Relaxed structures from a DFT study of interstitial H in amorphous In-Ga-Zn oxide (In:Ga:Zn = 3:1:1)

They can include metastable forms and reference structures, such as a clean host or a free molecule. Learned potentials proposed many of the starting structures, and made any amorphous part.

A periodic cell (Ga14HIn42O98Zn14, charge +1), relaxed in r2SCAN:
169
Lattice="12.9138 0 0 0 12.9138 0 0 0 12.9138" pbc="T T T"
In 5.015 7.334 0.021
In 4.777 10.642 0.08
O 3.744 12.477 0.244
Ga 5.105 0.824 0.396
O 11.293 1.768 0.433
O 4.05 2.445 0.392
Ga 9.403 1.448 0.468
O 8.701 9.729 0.463
O 1.14 5.943 0.609
In 1.978 2.518 0.73
O 11.687 8.441 0.687
O 11.305 4.994 1.025
Zn 2.395 9.002 0.967
In 0.067 12.746 0.964
O 8.541 6.068 1.094
O 6.454 11.761 1.128
O 6.026 5.132 1.232
O 1.121 10.848 1.225
Ga 2.826 5.82 1.28
O 6.254 8.328 1.508
O 6.128 1.529 1.713
In 12.464 6.676 1.74
O 3.669 7.353 1.712
O 11.399 11.349 1.681
Ga 12.588 9.723 1.752
O 3.834 10.127 1.943
O 1.802 0.663 2.018
Ga 11.832 2.645 2.021
In 5.159 3.434 2.087
O 8.963 1.172 2.231
O 0.653 3.208 2.162
O 3.139 4.277 2.199
O 1.06 8.335 2.169
In 7.467 10.049 2.151
Ga 7.319 0.211 2.405
In 2.806 11.819 2.43
In 9.834 5.043 2.549
In 7.119 6.558 2.629
O 12.076 0.844 2.817
In 4.694 8.594 3.126
O 8.393 11.657 3.06
In 10.306 12.532 3.212
O 8.339 8.444 3.335
O 10.814 3.36 3.363
O 11.024 6.602 3.532
O 12.006 9.321 3.469
O 0.831 6.068 3.639
O 8.158 5.121 3.785
In 1.861 4.136 3.896
Ga 1.46 7.833 3.908
In 0.932 0.817 3.962
O 6.046 10.033 3.972
O 5.38 3.318 4.084
O 5.838 7.114 4.124
O 1.221 11.567 4.138
O 6.706 0.626 4.202
In 10.231 8.575 4.164
O 3.893 12.491 4.215
O 3.193 7.94 4.433
O 2.455 2.158 4.536
Zn 4.469 1.644 4.606
O 10.794 11.051 4.757
Zn 8.209 1.577 4.895
Ga 12.66 10.447 4.895
O 9.963 0.844 4.986
Zn 6.826 4.302 4.996
In 5.909 11.832 5.039
In 12.168 5.715 5.143
H 9.546 4.996 5.176
In 11.269 2.5 5.345
O 0.139 3.792 5.283
O 0.649 8.703 5.316
In 7.305 8.876 5.306
In 4.349 6.614 5.6
O 2.954 4.839 5.657
O 0.017 1.177 5.847
O 10.282 4.764 5.784
In 2.585 11.529 5.827
O 9.227 8.322 5.978
O 8.071 3.124 6.066
O 7.628 11.001 6.183
Zn 1.412 2.51 6.267
In 9.71 11.854 6.326
O 5.738 5.233 6.385
O 5.076 1.839 6.478
O 5.801 8.127 6.598
O 0.115 11.048 6.595
O 2.802 9.724 6.725
O 0.29 6.459 6.767
O 4.705 11.713 6.765
Ga 1.582 8.323 6.91
In 4.352 3.819 7.127
Zn 1.841 5.305 7.275
O 3.01 7.087 7.281
O 8.397 0.458 7.39
O 2.147 12.775 7.405
O 10.894 2.778 7.487
Ga 9.412 4.178 7.478
In 6.98 2.075 7.551
O 2.697 2.506 7.62
Zn 6.758 6.676 7.599
In 4.636 9.635 7.576
In 0.097 0.01 7.741
O 10.934 0.015 7.703
In 3.961 0.646 7.921
Zn 9.427 8.726 7.92
O 10.272 10.421 7.881
O 8.156 5.42 8.002
Zn 12.246 9.951 8.047
In 7.166 11.802 8.236
Ga 9.872 1.361 8.381
O 0.63 8.581 8.474
O 10.771 5.085 8.644
O 5.774 3.312 8.732
O 3.293 4.825 8.736
O 5.921 0.539 8.781
O 8.687 2.778 8.823
O 0.59 4.568 8.825
In 12.494 6.607 8.77
O 6.188 10.153 8.756
Ga 11.926 3.575 9.002
Ga 3.731 6.681 9.042
O 8.001 7.953 8.988
O 10.866 7.859 9.14
O 0.146 1.901 9.313
O 5.585 6.497 9.272
O 4.122 8.657 9.404
O 12.533 11.505 9.35
In 2.047 3.034 9.538
In 9.29 6.39 9.625
Zn 6.566 4.837 9.674
In 10.384 11.664 9.668
O 8.33 11.761 9.95
O 3.467 1.392 10.097
In 6.29 8.574 10.096
O 10.345 0.92 10.173
O 2.267 7.017 10.15
In 5.539 1.928 10.353
In 2.41 9.116 10.502
Zn 9.267 3.118 10.687
O 11.284 3.49 10.843
O 8.25 4.894 10.752
O 2.192 11.31 10.786
O 12.491 6.299 10.977
Ga 0.363 11.116 10.99
O 10.547 10.073 11.084
In 12.093 1.458 11.247
In 11.593 8.266 11.328
Zn 2.678 0.137 11.441
O 5.855 3.747 11.405
O 0.504 9.315 11.387
In 1.515 5.719 11.488
O 2.116 3.703 11.575
O 9.98 6.884 11.645
O 6.209 10.152 11.631
O 6.082 0.567 11.78
O 6.736 7.252 11.781
In 7.415 11.841 11.803
Zn 4.076 3.997 11.953
Zn 11.167 5.159 11.997
O 12.137 12.203 11.997
O 1.085 1.133 12.309
O 3.594 8.95 12.339
O 3.647 5.787 12.472
O 8.663 2.883 12.55
In 7.434 4.619 12.652
O 9.107 12.665 12.702
In 8.516 7.799 12.777
In 10.326 10.981 12.883

A periodic cell (Ga14HIn42O98Zn14, charge +1), relaxed in HSE06:
169
Lattice="12.9138 0 0 0 12.9138 0 0 0 12.9138" pbc="T T T"
In 4.995 7.393 0.019
In 4.81 10.668 0.122
O 3.763 12.487 0.225
Ga 5.09 0.852 0.391
Ga 9.407 1.419 0.449
O 11.283 1.77 0.418
O 4.028 2.46 0.419
O 8.74 9.647 0.507
O 1.167 5.956 0.601
In 1.967 2.491 0.719
O 11.713 8.428 0.684
O 11.305 5.04 1.013
Zn 2.391 9.033 1.018
In 0.079 12.706 0.953
O 8.524 6.045 1.09
O 6.482 11.73 1.14
O 6.059 5.054 1.247
Ga 2.846 5.833 1.292
O 1.114 10.821 1.267
O 6.252 8.318 1.527
O 6.105 1.504 1.729
In 12.488 6.67 1.722
O 3.633 7.403 1.698
O 11.394 11.34 1.661
Ga 12.556 9.709 1.785
O 1.795 0.627 2.017
Ga 11.844 2.61 2.014
O 3.856 10.147 1.977
O 0.662 3.194 2.133
In 5.149 3.417 2.116
O 8.954 1.134 2.201
O 3.157 4.312 2.236
O 1.024 8.335 2.207
In 7.49 10.014 2.161
Ga 7.316 0.174 2.397
In 9.841 5.024 2.53
In 2.79 11.8 2.472
In 7.11 6.522 2.63
O 12.084 0.823 2.79
O 8.418 11.625 3.043
In 4.702 8.572 3.142
In 10.304 12.541 3.211
O 10.824 3.349 3.333
O 8.303 8.409 3.392
O 11.039 6.556 3.531
O 11.921 9.341 3.499
O 0.837 6.052 3.642
O 8.184 5.118 3.784
In 1.864 4.126 3.893
Ga 1.458 7.816 3.924
In 0.916 0.802 3.954
O 5.696 6.944 4.011
O 6.053 10.01 3.999
O 5.393 3.282 4.094
O 6.716 0.58 4.193
In 10.218 8.444 4.152
O 1.224 11.568 4.159
O 3.877 12.477 4.239
O 3.184 7.958 4.448
O 2.436 2.144 4.516
Zn 4.444 1.646 4.634
O 10.876 11.203 4.782
Zn 8.179 1.588 4.891
Ga 12.646 10.458 4.907
O 9.943 0.892 4.968
Zn 6.813 4.317 4.999
In 5.881 11.825 5.031
In 12.178 5.668 5.13
H 9.55 4.943 5.157
In 11.265 2.494 5.35
O 0.135 3.761 5.252
O 0.643 8.705 5.312
In 7.373 8.988 5.363
In 4.326 6.586 5.575
O 2.943 4.824 5.66
O 0.012 1.167 5.833
O 10.281 4.736 5.775
In 2.58 11.527 5.843
O 9.269 8.366 5.989
O 8.04 3.124 6.075
O 7.649 11.048 6.171
Zn 1.423 2.483 6.255
In 9.724 11.89 6.329
O 5.714 5.234 6.396
O 5.064 1.848 6.503
O 5.835 8.13 6.521
O 0.151 11.026 6.61
O 0.259 6.423 6.749
O 2.814 9.735 6.737
O 4.713 11.708 6.769
Ga 1.589 8.345 6.9
In 4.345 3.829 7.152
Zn 1.837 5.322 7.275
O 3.011 7.102 7.273
O 8.397 0.473 7.407
O 2.145 12.811 7.378
O 10.897 2.788 7.495
Ga 9.413 4.183 7.485
In 4.66 9.614 7.542
In 6.979 2.086 7.564
O 2.688 2.527 7.631
Zn 6.75 6.677 7.586
O 10.943 0.04 7.687
In 0.093 12.897 7.713
In 3.955 0.658 7.922
O 10.268 10.45 7.887
O 8.164 5.43 8.002
Zn 9.444 8.742 7.952
Zn 12.245 9.947 8.054
In 7.162 11.823 8.231
Ga 9.879 1.371 8.387
O 0.599 8.538 8.435
O 5.776 3.316 8.738
O 3.285 4.849 8.735
O 10.76 5.086 8.657
In 12.465 6.601 8.742
O 6.252 10.118 8.666
O 5.912 0.544 8.782
O 8.694 2.786 8.824
O 0.58 4.582 8.828
Ga 11.928 3.579 9.014
Ga 3.737 6.704 9.035
O 8.009 7.956 9.003
O 10.86 7.852 9.149
O 0.147 1.926 9.34
O 5.584 6.52 9.254
O 12.522 11.515 9.338
O 4.141 8.702 9.391
In 2.034 3.052 9.54
In 9.277 6.391 9.626
Zn 6.544 4.855 9.692
In 10.38 11.668 9.672
O 8.326 11.767 9.934
O 3.464 1.401 10.085
In 6.301 8.617 10.085
O 10.364 0.901 10.164
O 2.344 7.058 10.211
In 5.518 1.937 10.343
In 2.461 9.149 10.543
Zn 9.265 3.151 10.683
O 11.275 3.49 10.845
O 8.226 4.918 10.781
O 2.177 11.314 10.765
O 12.514 6.314 10.961
Ga 0.351 11.109 10.969
O 10.576 10.088 11.091
In 12.092 1.454 11.247
In 11.605 8.268 11.322
O 0.512 9.312 11.341
Zn 2.681 0.129 11.43
O 5.841 3.735 11.401
In 1.531 5.745 11.485
O 2.125 3.733 11.561
O 9.989 6.893 11.629
O 6.185 10.228 11.597
O 6.088 0.614 11.787
O 6.703 7.339 11.778
In 7.397 11.891 11.765
Zn 4.076 4.016 11.983
Zn 11.187 5.177 11.982
O 12.157 12.205 11.994
O 1.085 1.132 12.307
O 3.608 9.007 12.37
O 8.654 2.847 12.534
O 3.685 5.806 12.504
In 7.424 4.549 12.669
O 9.103 12.638 12.677
In 8.508 7.75 12.763
In 10.299 10.952 12.894

A periodic cell (Ga14HIn42O98Zn14, charge -1), relaxed in r2SCAN:
169
Lattice="12.9138 0 0 0 12.9138 0 0 0 12.9138" pbc="T T T"
In 5.048 7.266 0.072
In 4.861 10.599 0.135
O 3.758 12.428 0.156
O 11.354 1.761 0.408
O 4.08 2.47 0.373
Ga 5.043 0.81 0.45
Ga 9.449 1.406 0.46
O 8.754 9.631 0.496
O 1.107 5.904 0.626
In 2.019 2.467 0.716
O 11.697 8.389 0.661
O 11.323 4.847 1.039
Zn 2.405 9.015 0.977
In 0.017 12.759 0.991
O 5.871 5.502 1.136
O 6.528 11.707 1.091
O 8.595 6.028 1.162
O 1.095 10.853 1.239
H 7.001 3.272 1.339
Ga 2.808 5.83 1.295
O 6.186 8.457 1.52
Ga 11.828 3.062 1.712
O 3.613 7.385 1.73
Ga 12.57 9.708 1.732
O 11.339 11.271 1.663
In 12.446 6.657 1.754
O 1.832 0.662 1.998
O 3.812 10.159 1.965
O 5.697 1.21 2.076
O 0.693 3.181 2.125
In 5.304 3.503 2.064
O 8.87 1.116 2.169
O 3.207 4.293 2.191
O 1.05 8.331 2.154
In 7.509 10.054 2.152
Ga 7.245 0.203 2.498
In 2.777 11.823 2.476
In 7.076 6.627 2.59
O 12.074 0.7 2.797
In 9.762 5.014 2.831
In 4.668 8.63 3.141
O 8.354 11.66 3.144
O 10.817 3.273 3.221
In 10.283 12.54 3.198
O 8.345 8.438 3.339
O 11.045 6.612 3.495
O 12.02 9.296 3.46
O 0.855 6.063 3.63
O 7.932 5.094 3.705
In 0.875 0.88 3.917
In 1.959 4.12 3.892
Ga 1.457 7.837 3.895
O 6.038 10.032 4.004
O 5.33 3.38 4.088
O 5.847 7.186 4.145
O 1.206 11.597 4.138
In 10.234 8.601 4.179
O 3.886 12.421 4.29
O 6.728 0.628 4.352
O 2.486 2.113 4.524
O 3.183 7.946 4.455
Zn 4.565 1.632 4.56
O 10.76 10.981 4.746
Ga 12.658 10.463 4.867
O 10.01 0.828 4.976
Zn 6.815 4.264 5.03
In 12.211 5.669 5.139
In 5.902 11.804 5.081
Zn 8.228 1.44 5.192
O 0.25 3.762 5.207
In 11.258 2.553 5.266
O 0.674 8.743 5.304
In 7.288 8.833 5.311
O 10.472 4.593 5.578
In 4.381 6.632 5.61
O 2.994 4.866 5.66
In 2.54 11.561 5.847
O 12.891 1.209 5.855
O 9.224 8.282 5.98
O 8.09 3.156 6.135
Zn 1.435 2.479 6.247
O 7.645 10.954 6.183
In 9.696 11.804 6.317
O 5.755 5.244 6.422
O 5.089 1.878 6.502
O 5.804 8.095 6.635
O 0.102 11.092 6.57
O 0.342 6.477 6.735
O 2.811 9.762 6.746
Ga 1.602 8.335 6.892
O 4.771 11.737 6.865
In 4.348 3.84 7.139
O 8.309 0.486 7.242
Ga 9.521 4.327 7.151
Zn 1.856 5.31 7.265
O 3.037 7.124 7.284
O 2.124 12.815 7.417
In 6.957 2.168 7.646
O 2.698 2.528 7.62
O 10.727 2.767 7.563
Zn 6.785 6.614 7.648
In 4.654 9.631 7.584
In 0.041 0.051 7.737
O 10.85 12.912 7.705
In 3.956 0.676 7.936
Zn 9.424 8.684 7.93
O 10.286 10.372 7.867
O 8.24 5.35 7.956
Zn 12.258 9.962 8.011
In 7.098 11.848 8.187
Ga 9.776 1.33 8.441
O 0.607 8.579 8.429
O 10.825 5.138 8.54
O 3.261 4.863 8.733
In 12.51 6.603 8.739
O 6.303 10.084 8.667
O 5.889 0.565 8.846
O 5.701 3.375 8.801
O 0.568 4.532 8.769
Ga 11.875 3.569 8.953
Ga 3.729 6.711 9.046
O 8.011 7.867 8.979
O 8.455 2.451 9.116
O 10.866 7.83 9.161
O 0.135 1.884 9.265
O 5.576 6.505 9.305
O 12.531 11.499 9.329
O 4.15 8.689 9.421
In 2.021 3.037 9.53
In 9.305 6.303 9.614
In 10.375 11.63 9.649
Zn 6.48 4.866 9.844
O 8.313 11.838 9.877
O 3.465 1.405 10.108
O 2.254 7.057 10.137
In 6.328 8.612 10.106
O 10.431 0.826 10.175
In 5.543 1.958 10.408
In 2.458 9.139 10.553
Zn 9.224 3.144 10.698
O 2.182 11.301 10.732
O 11.267 3.487 10.789
O 8.197 4.921 10.837
O 12.51 6.267 10.958
O 10.519 10.027 11.048
Ga 0.36 11.107 10.972
In 12.113 1.435 11.222
In 11.607 8.236 11.294
Zn 2.689 0.109 11.427
O 0.506 9.305 11.371
O 5.835 3.785 11.469
In 1.529 5.741 11.493
O 6.178 10.293 11.519
O 2.094 3.707 11.555
O 10.03 6.808 11.642
O 6.754 7.391 11.788
In 7.41 11.938 11.753
O 6.182 0.731 11.922
Zn 4.044 4.025 11.975
Zn 11.173 5.119 11.981
O 12.149 12.161 12.01
O 1.095 1.113 12.28
O 3.567 5.819 12.448
O 3.63 8.952 12.365
O 8.829 2.887 12.554
O 9.155 12.641 12.643
In 7.443 4.493 12.827
In 8.574 7.706 12.785
In 10.313 10.928 12.851

A periodic cell (Ga14HIn42O98Zn14, charge -1), relaxed in HSE06:
169
Lattice="12.9138 0 0 0 12.9138 0 0 0 12.9138" pbc="T T T"
In 5.048 7.287 0.095
O 3.797 12.448 0.071
In 4.875 10.631 0.159
Ga 5.046 0.825 0.444
Ga 9.421 1.392 0.435
O 11.313 1.765 0.374
O 4.058 2.481 0.389
O 8.791 9.58 0.534
O 1.125 5.91 0.617
In 2.016 2.395 0.709
O 11.713 8.346 0.67
O 11.345 4.825 1.031
Zn 2.396 9.03 1.017
In 0.033 12.695 0.985
O 5.875 5.516 1.139
O 8.585 6.01 1.147
O 6.515 11.704 1.141
H 6.998 3.286 1.344
Ga 2.818 5.84 1.299
O 1.074 10.799 1.284
O 6.189 8.46 1.538
Ga 11.838 3.008 1.707
In 12.468 6.628 1.746
O 3.598 7.406 1.734
O 11.329 11.253 1.651
Ga 12.523 9.67 1.768
O 1.848 0.586 1.993
O 3.816 10.175 1.979
O 8.849 1.094 2.141
O 5.699 1.231 2.063
O 0.712 3.129 2.1
In 5.3 3.52 2.056
O 3.229 4.33 2.223
O 1.02 8.318 2.197
In 7.526 10.051 2.152
Ga 7.227 0.178 2.49
In 7.077 6.622 2.596
In 2.709 11.742 2.592
O 12.074 0.718 2.734
In 9.768 4.976 2.761
In 4.676 8.632 3.145
O 8.365 11.659 3.138
O 10.835 3.272 3.21
In 10.279 12.569 3.194
O 8.328 8.42 3.347
O 11.063 6.54 3.479
O 11.93 9.283 3.501
O 0.873 6.045 3.638
O 7.994 5.143 3.719
In 0.858 0.927 3.87
In 2.005 4.12 3.907
Ga 1.465 7.818 3.917
O 6.046 10.022 4.01
O 5.385 3.428 4.067
O 5.824 7.163 4.126
O 1.114 11.621 4.131
In 10.213 8.425 4.157
O 6.663 0.597 4.351
O 3.8 12.254 4.395
O 2.523 2.092 4.489
O 3.192 7.954 4.462
Zn 4.636 1.715 4.591
O 10.815 11.129 4.756
O 9.972 0.88 4.946
Ga 12.601 10.482 4.867
Zn 6.853 4.316 5.039
In 12.237 5.597 5.119
In 5.841 11.776 5.084
Zn 8.174 1.423 5.209
O 0.283 3.714 5.157
In 11.25 2.536 5.268
O 0.707 8.778 5.299
In 7.306 8.872 5.316
O 10.511 4.552 5.607
In 4.393 6.647 5.612
O 3.015 4.871 5.666
O 12.9 1.196 5.83
In 2.371 11.532 5.885
O 9.227 8.281 5.968
O 8.077 3.159 6.148
Zn 1.474 2.433 6.221
O 7.658 10.957 6.16
In 9.675 11.809 6.312
O 5.754 5.266 6.432
O 5.097 1.918 6.523
O 5.82 8.122 6.617
O 0.158 11.093 6.572
O 0.316 6.44 6.709
O 2.849 9.794 6.786
Ga 1.631 8.37 6.889
O 4.926 11.771 6.973
O 8.289 0.496 7.227
In 4.358 3.875 7.172
Ga 9.533 4.313 7.165
Zn 1.861 5.332 7.259
O 3.04 7.145 7.279
O 2.126 12.851 7.423
O 2.709 2.553 7.619
O 10.734 2.756 7.583
In 4.692 9.648 7.605
In 0.026 0.068 7.747
In 6.967 2.194 7.675
Zn 6.792 6.632 7.656
O 10.844 12.911 7.676
O 10.3 10.368 7.846
In 3.97 0.693 7.923
O 8.265 5.369 7.942
Zn 9.431 8.678 7.933
Zn 12.269 9.965 8.007
In 7.032 11.87 8.138
Ga 9.777 1.315 8.443
O 0.579 8.543 8.383
O 10.819 5.125 8.56
O 3.254 4.895 8.73
In 12.486 6.589 8.705
O 6.353 10.068 8.674
O 5.709 3.401 8.814
O 0.559 4.524 8.761
O 5.891 0.615 8.867
Ga 11.874 3.559 8.963
Ga 3.73 6.743 9.046
O 8.02 7.864 8.998
O 8.474 2.45 9.115
O 10.862 7.814 9.164
O 0.135 1.875 9.274
O 5.572 6.533 9.304
O 12.514 11.503 9.315
O 4.16 8.723 9.43
In 2.007 3.044 9.516
In 9.302 6.301 9.613
In 10.358 11.606 9.627
O 8.303 11.866 9.804
Zn 6.454 4.896 9.871
O 3.459 1.423 10.091
In 6.341 8.632 10.122
O 10.45 0.785 10.157
O 2.296 7.09 10.177
In 5.516 1.984 10.413
In 2.494 9.158 10.602
Zn 9.215 3.168 10.699
O 2.157 11.291 10.714
O 11.26 3.47 10.788
O 8.182 4.94 10.846
O 12.526 6.269 10.941
Ga 0.339 11.09 10.951
O 10.532 10.035 11.054
In 12.099 1.417 11.226
In 11.609 8.228 11.287
O 0.501 9.294 11.335
Zn 2.698 0.095 11.39
O 2.091 3.726 11.523
O 5.81 3.797 11.477
In 1.541 5.756 11.486
O 6.194 10.328 11.54
O 10.036 6.809 11.635
In 7.392 11.991 11.657
O 6.742 7.431 11.805
O 6.194 0.77 11.918
Zn 4.019 4.037 11.993
Zn 11.2 5.117 11.97
O 12.159 12.146 12.016
O 1.083 1.095 12.274
O 3.647 8.983 12.398
O 8.782 2.869 12.539
O 3.577 5.838 12.464
O 9.121 12.622 12.612
In 7.425 4.484 12.823
In 8.576 7.683 12.778
In 10.283 10.927 12.852

A periodic cell (Ga14HIn42O98Zn14, charge +1), relaxed in r2SCAN:
169
Lattice="12.9138 0 0 0 12.9138 0 0 0 12.9138" pbc="T T T"
In 4.84 10.658 0.11
O 3.757 12.476 0.239
Ga 5.127 0.807 0.421
Ga 9.405 1.408 0.44
O 11.299 1.726 0.39
O 4.048 2.431 0.393
O 8.753 9.684 0.55
O 1.171 5.979 0.588
O 11.706 8.47 0.643
In 1.976 2.504 0.721
O 11.354 5.055 0.947
In 0.073 12.733 0.947
Zn 2.412 9.034 0.965
O 8.557 6.073 1.15
O 1.135 10.85 1.216
O 6.433 11.775 1.189
O 6.084 5.106 1.307
Ga 2.847 5.828 1.267
O 6.248 8.351 1.502
O 6.138 1.541 1.731
In 12.489 6.713 1.705
O 3.67 7.374 1.688
Ga 12.591 9.735 1.735
O 11.395 11.348 1.673
O 1.794 0.668 2.023
Ga 11.843 2.589 1.977
O 3.844 10.141 1.957
O 0.641 3.212 2.125
In 5.133 3.42 2.081
O 8.982 1.103 2.189
O 3.131 4.287 2.194
O 1.07 8.351 2.156
In 7.462 10.061 2.17
Ga 7.321 0.22 2.447
In 2.797 11.826 2.435
In 9.921 5.047 2.476
In 7.124 6.611 2.62
O 12.078 0.821 2.79
In 4.68 8.581 3.133
O 8.374 11.645 3.122
O 10.769 3.322 3.24
In 10.296 12.528 3.207
O 8.311 8.422 3.369
O 12.012 9.314 3.448
O 11.013 6.626 3.468
O 0.808 6.082 3.628
In 1.844 4.142 3.882
O 8.2 5.095 3.868
Ga 1.441 7.84 3.901
In 0.892 0.825 3.978
O 6.031 9.995 3.992
O 5.302 3.299 4.081
O 5.78 7.019 4.07
In 10.233 8.584 4.147
O 1.204 11.583 4.128
O 6.692 0.623 4.237
O 3.869 12.484 4.241
O 3.175 7.937 4.437
O 2.421 2.153 4.541
Zn 4.414 1.626 4.638
H 8.824 5.205 4.628
O 10.777 11.017 4.742
Ga 12.652 10.454 4.877
O 9.996 0.842 4.969
In 5.877 11.813 5.011
Zn 8.187 1.41 5.148
Zn 6.705 4.165 5.056
In 12.13 5.71 5.132
O 0.144 3.793 5.232
In 11.182 2.592 5.318
O 0.657 8.741 5.306
In 7.336 8.91 5.351
O 10.352 4.673 5.615
In 4.336 6.597 5.588
O 2.938 4.845 5.651
In 2.542 11.534 5.843
O 12.848 1.225 5.859
O 9.255 8.278 5.974
O 8.04 3.137 6.097
O 7.641 10.975 6.145
Zn 1.359 2.535 6.264
In 9.722 11.837 6.321
O 5.716 5.221 6.408
O 5.042 1.873 6.498
O 5.81 8.094 6.566
O 0.103 11.1 6.568
O 0.303 6.486 6.731
O 2.804 9.736 6.734
O 4.742 11.712 6.787
Ga 1.59 8.319 6.89
O 8.296 0.491 7.203
In 4.292 3.833 7.151
Ga 9.503 4.35 7.232
Zn 1.817 5.314 7.264
O 3.025 7.102 7.279
O 2.112 12.801 7.398
In 6.932 2.146 7.615
O 2.644 2.521 7.619
O 10.673 2.788 7.585
Zn 6.763 6.631 7.602
In 4.653 9.615 7.555
O 10.84 0.031 7.735
In 0.034 0.062 7.731
O 10.307 10.395 7.85
In 3.92 0.668 7.936
Zn 9.45 8.708 7.918
O 8.167 5.33 7.994
Zn 12.28 9.967 8.015
In 7.083 11.839 8.128
O 0.633 8.582 8.449
Ga 9.731 1.329 8.469
O 10.791 5.157 8.562
O 3.234 4.854 8.743
In 12.493 6.622 8.737
O 6.257 10.11 8.691
O 5.863 0.54 8.788
O 5.676 3.356 8.768
O 0.541 4.548 8.787
O 8.001 7.893 8.938
Ga 11.852 3.582 8.978
Ga 3.732 6.695 9.04
O 8.387 2.418 9.151
O 10.863 7.865 9.152
O 0.106 1.903 9.277
O 5.585 6.494 9.276
O 12.542 11.514 9.323
O 4.151 8.675 9.402
In 2.002 3.042 9.536
In 9.296 6.356 9.614
In 10.391 11.637 9.647
Zn 6.532 4.831 9.729
O 8.323 11.848 9.795
O 3.459 1.424 10.106
In 6.318 8.575 10.076
O 10.388 0.846 10.214
O 2.301 7.054 10.175
In 5.564 1.933 10.36
In 2.442 9.148 10.504
Zn 9.212 3.102 10.736
O 11.226 3.497 10.804
O 8.232 4.904 10.771
O 2.212 11.326 10.759
O 12.506 6.311 10.939
Ga 0.386 11.132 10.959
O 10.459 10.053 11.068
In 12.097 1.445 11.228
In 11.594 8.281 11.291
O 0.506 9.329 11.339
Zn 2.705 0.145 11.439
O 5.859 3.742 11.445
In 1.525 5.739 11.476
O 2.103 3.716 11.571
O 9.984 6.879 11.631
O 6.255 10.184 11.611
In 7.432 11.889 11.65
O 6.094 0.579 11.793
O 6.753 7.276 11.785
Zn 4.06 3.977 11.942
Zn 11.184 5.167 11.941
O 12.148 12.16 11.995
O 1.085 1.125 12.288
O 3.627 8.995 12.337
O 3.692 5.78 12.473
O 8.695 2.913 12.629
O 9.088 12.635 12.648
In 7.432 4.606 12.684
In 8.545 7.797 12.775
In 5.012 7.372 12.91
In 10.322 10.964 12.878
